Relaxed crystal structures

LiCa2FeN2 (P42/mcm), relaxed in r2SCAN:
{"group": "P4_2/mcm", "cell": {"a": 5.296, "c": 6.628}, "sites": [["Li", "2c", 0.5, 0.5, 0], ["Ca", "4e", 0, 0.5, 0.25], ["Fe", "2a", 0, 0, 0], ["N", "4i", 0.2474, 0.2474, 0]]}

LiCa2FeN2 (I-42m), relaxed in r2SCAN:
{"group": "I-42m", "cell": {"a": 5.295, "c": 13.353}, "sites": [["Li", "4e", 0, 0, 0.3614], ["Ca", "4c", 0, 0.5, 0], ["Ca", "4d", 0, 0.5, 0.25], ["Fe", "4e", 0, 0, 0.1257], ["N", "8i", 0.2446, 0.2446, 0.1229]]}

CaFeON (C2), relaxed in r2SCAN:
{"group": "I2", "cell": {"a": 5.407, "b": 7.349, "c": 5.326, "beta": 97.77}, "sites": [["Ca", "2a", 0, 0.012, 0], ["Ca", "2b", 0.5, 0.7808, 0], ["Fe", "2a", 0, 0.5656, 0], ["Fe", "2b", 0.5, 0.2981, 0], ["N", "4c", 0.1849, 0.7039, 0.254], ["O", "4c", 0.2472, 0.9563, 0.6917]]}

LiCa2FeN2 (P42/mcm), relaxed in HSE06:
{"group": "P4_2/mcm", "cell": {"a": 5.288, "c": 6.724}, "sites": [["Li", "2c", 0.5, 0.5, 0], ["Ca", "4e", 0, 0.5, 0.25], ["Fe", "2a", 0, 0, 0], ["N", "4i", 0.2488, 0.2488, 0]]}

Ca2FeOsO6 (P21/c), relaxed in r2SCAN:
{"group": "P2_1/c", "cell": {"a": 7.809, "b": 5.347, "c": 5.456, "beta": 90.03}, "sites": [["Ca", "4e", 0.2214, 0.9858, 0.0474], ["Fe", "2c", 0, 0.5, 0], ["Os", "2d", 0.5, 0.5, 0], ["O", "4e", 0.2625, 0.0945, 0.4744], ["O", "4e", 0.0387, 0.7116, 0.287], ["O", "4e", 0.4426, 0.7089, 0.2886]]}

Ca2CuFeN2 (P42/mcm), relaxed in r2SCAN:
{"group": "P4_2/mcm", "cell": {"a": 5.188, "c": 6.871}, "sites": [["Cu", "2c", 0.5, 0.5, 0], ["Ca", "4e", 0, 0.5, 0.25], ["Fe", "2a", 0, 0, 0], ["N", "4i", 0.2493, 0.2493, 0]]}

Ca2CuFeN2 (P42/mcm), relaxed in HSE06:
{"group": "P4_2/mcm", "cell": {"a": 5.223, "c": 6.885}, "sites": [["Cu", "2c", 0.5, 0.5, 0], ["Ca", "4e", 0, 0.5, 0.25], ["Fe", "2a", 0, 0, 0], ["N", "4i", 0.2494, 0.2494, 0]]}

Ca2FeTcO6 (P21/c), relaxed in r2SCAN:
{"group": "P2_1/c", "cell": {"a": 7.745, "b": 5.334, "c": 5.433, "beta": 89.92}, "sites": [["Ca", "4e", 0.233, 0.9912, 0.0455], ["Fe", "2c", 0, 0.5, 0], ["Tc", "2d", 0.5, 0.5, 0], ["O", "4e", 0.2549, 0.0821, 0.4776], ["O", "4e", 0.0381, 0.7144, 0.2858], ["O", "4e", 0.4538, 0.6962, 0.3037]]}

Ca2FeReO6 (P21/c), relaxed in r2SCAN:
{"group": "P2_1/c", "cell": {"a": 7.753, "b": 5.367, "c": 5.508, "beta": 90.04}, "sites": [["Ca", "4e", 0.223, 0.9859, 0.0462], ["Fe", "2c", 0, 0.5, 0], ["Re", "2d", 0.5, 0.5, 0], ["O", "4e", 0.263, 0.0923, 0.4726], ["O", "4e", 0.0409, 0.714, 0.287], ["O", "4e", 0.4488, 0.7124, 0.2934]]}
